Relaxed structures: P-3m1 MgCl2(0001) on Pnnm FeSe2(010)

6 cells of MgCl2(0001) on 4 of FeSe2(010), with [11-20] along [001]; the film is strained by +1.6% and −1.2% in the plane and −0.2% along its normal. The learned potential PET-MAD placed the film on the substrate, for up to three pairs of terminations. DFT then relaxed up to 6 Å on each side of the interface, with the rest of the substrate held and the rest of the film rigid, and the same atoms of each slab alone.

The interface (48 Cl, 32 Fe, 24 Mg and 64 Se atoms), relaxed in r2SCAN+rVV10:
168
Lattice="3.5716 0 0 0 19.0815 0 0 0 60.48" pbc="T T F"
Se 3.571 3.744 7.696
Se 3.571 8.515 7.696
Se 3.571 13.285 7.696
Se 3.571 18.055 7.696
Fe 1.784 2.478 8.596
Fe 1.784 7.248 8.596
Fe 1.784 12.019 8.596
Fe 1.784 16.789 8.596
Se 3.57 1.02 9.172
Se 3.57 5.79 9.172
Se 3.57 10.561 9.172
Se 3.57 15.331 9.172
Se 1.784 3.416 10.605
Se 1.784 8.186 10.605
Se 1.784 12.956 10.605
Se 1.784 17.727 10.605
Fe 3.57 4.764 11.358
Fe 3.57 9.534 11.358
Fe 3.57 14.305 11.358
Fe 3.57 19.075 11.358
Se 1.784 1.367 12.106
Se 1.784 6.137 12.106
Se 1.784 10.908 12.106
Se 1.784 15.678 12.106
Se 0 3.752 13.474
Se 0 8.523 13.474
Se 0 13.293 13.474
Se 0 18.063 13.474
Fe 1.786 2.385 14.224
Fe 1.786 7.156 14.224
Fe 1.786 11.926 14.224
Fe 1.786 16.696 14.224
Se 0 1.018 14.975
Se 0 5.788 14.975
Se 0 10.559 14.975
Se 0 15.329 14.975
Se 1.786 3.403 16.347
Se 1.786 8.174 16.347
Se 1.786 12.944 16.347
Se 1.786 17.715 16.347
Fe 0 0 17.097
Fe 0 4.77 17.097
Fe 0 9.541 17.097
Fe 0 14.311 17.097
Se 1.786 1.367 17.847
Se 1.786 6.137 17.847
Se 1.786 10.908 17.847
Se 1.786 15.678 17.847
Se 0 3.752 19.219
Se 0 8.523 19.219
Se 0 13.293 19.219
Se 0 18.063 19.219
Fe 1.786 2.385 19.969
Fe 1.786 7.156 19.969
Fe 1.786 11.926 19.969
Fe 1.786 16.696 19.969
Se 0 1.018 20.72
Se 0 5.788 20.72
Se 0 10.559 20.72
Se 0 15.329 20.72
Se 1.786 3.403 22.092
Se 1.786 8.174 22.092
Se 1.786 12.944 22.092
Se 1.786 17.715 22.092
Fe 0 0 22.842
Fe 0 4.77 22.842
Fe 0 9.541 22.842
Fe 0 14.311 22.842
Se 1.786 1.367 23.592
Se 1.786 6.137 23.592
Se 1.786 10.908 23.592
Se 1.786 15.678 23.592
Se 0.005 3.748 24.96
Se 0.002 8.519 24.961
Se 3.568 13.288 24.959
Se 3.571 18.061 24.961
Fe 1.792 2.377 25.716
Fe 1.789 7.15 25.717
Fe 1.781 11.917 25.715
Fe 1.784 16.691 25.716
Se 0.005 1.028 26.454
Se 0.006 5.799 26.453
Se 3.568 10.568 26.453
Se 3.567 15.339 26.451
Se 1.804 3.405 27.873
Se 1.786 8.187 27.876
Se 1.77 12.944 27.871
Se 1.788 17.727 27.874
Fe 0.007 0.072 28.484
Fe 0.022 4.84 28.479
Fe 3.567 9.614 28.485
Fe 3.553 14.38 28.476
Se 1.816 6.096 29.345
Se 1.759 15.635 29.34
Se 1.797 1.351 29.358
Se 1.777 10.894 29.357
Cl 0.831 0.255 32.621
Cl 2.621 3.488 32.576
Cl 2.641 9.796 32.625
Cl 0.851 13.027 32.58
Cl 0.805 6.675 32.674
Cl 2.667 16.217 32.682
Mg 2.621 1.357 33.952
Mg 0.828 4.54 33.972
Mg 0.852 10.897 33.957
Mg 2.645 14.08 33.976
Mg 2.609 7.712 34.05
Mg 0.864 17.255 34.057
Cl 0.836 2.42 35.319
Cl 2.637 11.96 35.323
Cl 2.609 5.574 35.373
Cl 0.835 8.805 35.389
Cl 0.864 15.114 35.377
Cl 2.637 18.35 35.39
Cl 0.842 0.33 38.456
Cl 2.628 3.51 38.456
Cl 0.842 6.691 38.456
Cl 2.628 9.871 38.456
Cl 0.842 13.051 38.456
Cl 2.628 16.232 38.456
Mg 2.628 1.39 39.819
Mg 0.842 4.571 39.819
Mg 2.628 7.751 39.819
Mg 0.842 10.931 39.819
Mg 2.628 14.111 39.819
Mg 0.842 17.292 39.819
Cl 0.842 2.45 41.183
Cl 2.628 5.631 41.183
Cl 0.842 8.811 41.183
Cl 2.628 11.991 41.183
Cl 0.842 15.171 41.183
Cl 2.628 18.352 41.183
Cl 0.842 0.33 44.289
Cl 2.628 3.51 44.289
Cl 0.842 6.691 44.289
Cl 2.628 9.871 44.289
Cl 0.842 13.051 44.289
Cl 2.628 16.232 44.289
Mg 2.628 1.39 45.652
Mg 0.842 4.571 45.652
Mg 2.628 7.751 45.652
Mg 0.842 10.931 45.652
Mg 2.628 14.111 45.652
Mg 0.842 17.292 45.652
Cl 0.842 2.45 47.016
Cl 2.628 5.631 47.016
Cl 0.842 8.811 47.016
Cl 2.628 11.991 47.016
Cl 0.842 15.171 47.016
Cl 2.628 18.352 47.016
Cl 0.836 0.355 50.107
Cl 2.622 3.536 50.107
Cl 0.836 6.716 50.107
Cl 2.622 9.896 50.107
Cl 0.836 13.076 50.107
Cl 2.622 16.257 50.107
Mg 2.621 1.419 51.47
Mg 0.835 4.6 51.47
Mg 2.621 7.78 51.47
Mg 0.835 10.96 51.47
Mg 2.621 14.14 51.47
Mg 0.835 17.321 51.47
Cl 0.837 2.482 52.845
Cl 2.623 5.662 52.845
Cl 0.837 8.843 52.845
Cl 2.623 12.023 52.845
Cl 0.837 15.203 52.845
Cl 2.623 18.383 52.845

The strained slab of P-3m1 MgCl2(0001) alone (48 Cl and 24 Mg atoms), relaxed in r2SCAN+rVV10:
72
Lattice="3.5716 0 0 0 19.0815 0 0 0 33.6" pbc="T T F"
Cl 0.83 0.286 6.699
Cl 2.616 3.465 6.699
Cl 0.831 6.644 6.698
Cl 2.617 9.823 6.698
Cl 0.833 13.004 6.698
Cl 2.616 16.185 6.7
Mg 2.615 1.351 8.072
Mg 0.83 4.53 8.071
Mg 2.616 7.709 8.071
Mg 0.831 10.889 8.071
Mg 2.618 14.069 8.071
Mg 0.83 17.252 8.071
Cl 0.83 2.413 9.435
Cl 2.617 5.591 9.434
Cl 0.832 8.771 9.434
Cl 2.618 11.951 9.434
Cl 0.834 15.134 9.432
Cl 2.618 18.314 9.435
Cl 0.84 0.327 12.513
Cl 2.625 3.507 12.513
Cl 0.84 6.688 12.513
Cl 2.625 9.868 12.513
Cl 0.84 13.048 12.513
Cl 2.625 16.228 12.513
Mg 2.625 1.387 13.876
Mg 0.84 4.567 13.876
Mg 2.625 7.748 13.876
Mg 0.84 10.928 13.876
Mg 2.625 14.108 13.876
Mg 0.84 17.288 13.876
Cl 0.84 2.447 15.24
Cl 2.625 5.628 15.24
Cl 0.84 8.808 15.24
Cl 2.625 11.988 15.24
Cl 0.84 15.168 15.24
Cl 2.625 18.349 15.24
Cl 0.84 0.327 18.346
Cl 2.625 3.507 18.346
Cl 0.84 6.688 18.346
Cl 2.625 9.868 18.346
Cl 0.84 13.048 18.346
Cl 2.625 16.228 18.346
Mg 2.625 1.387 19.709
Mg 0.84 4.567 19.709
Mg 2.625 7.748 19.709
Mg 0.84 10.928 19.709
Mg 2.625 14.108 19.709
Mg 0.84 17.288 19.709
Cl 0.84 2.447 21.073
Cl 2.625 5.628 21.073
Cl 0.84 8.808 21.073
Cl 2.625 11.988 21.073
Cl 0.84 15.168 21.073
Cl 2.625 18.349 21.073
Cl 0.833 0.352 24.164
Cl 2.619 3.533 24.164
Cl 0.833 6.713 24.164
Cl 2.619 9.893 24.164
Cl 0.833 13.073 24.164
Cl 2.619 16.254 24.164
Mg 2.618 1.416 25.527
Mg 0.832 4.597 25.527
Mg 2.618 7.777 25.527
Mg 0.832 10.957 25.527
Mg 2.618 14.137 25.527
Mg 0.832 17.318 25.527
Cl 0.835 2.479 26.902
Cl 2.62 5.659 26.902
Cl 0.835 8.839 26.902
Cl 2.62 12.02 26.902
Cl 0.835 15.2 26.902
Cl 2.62 18.38 26.902
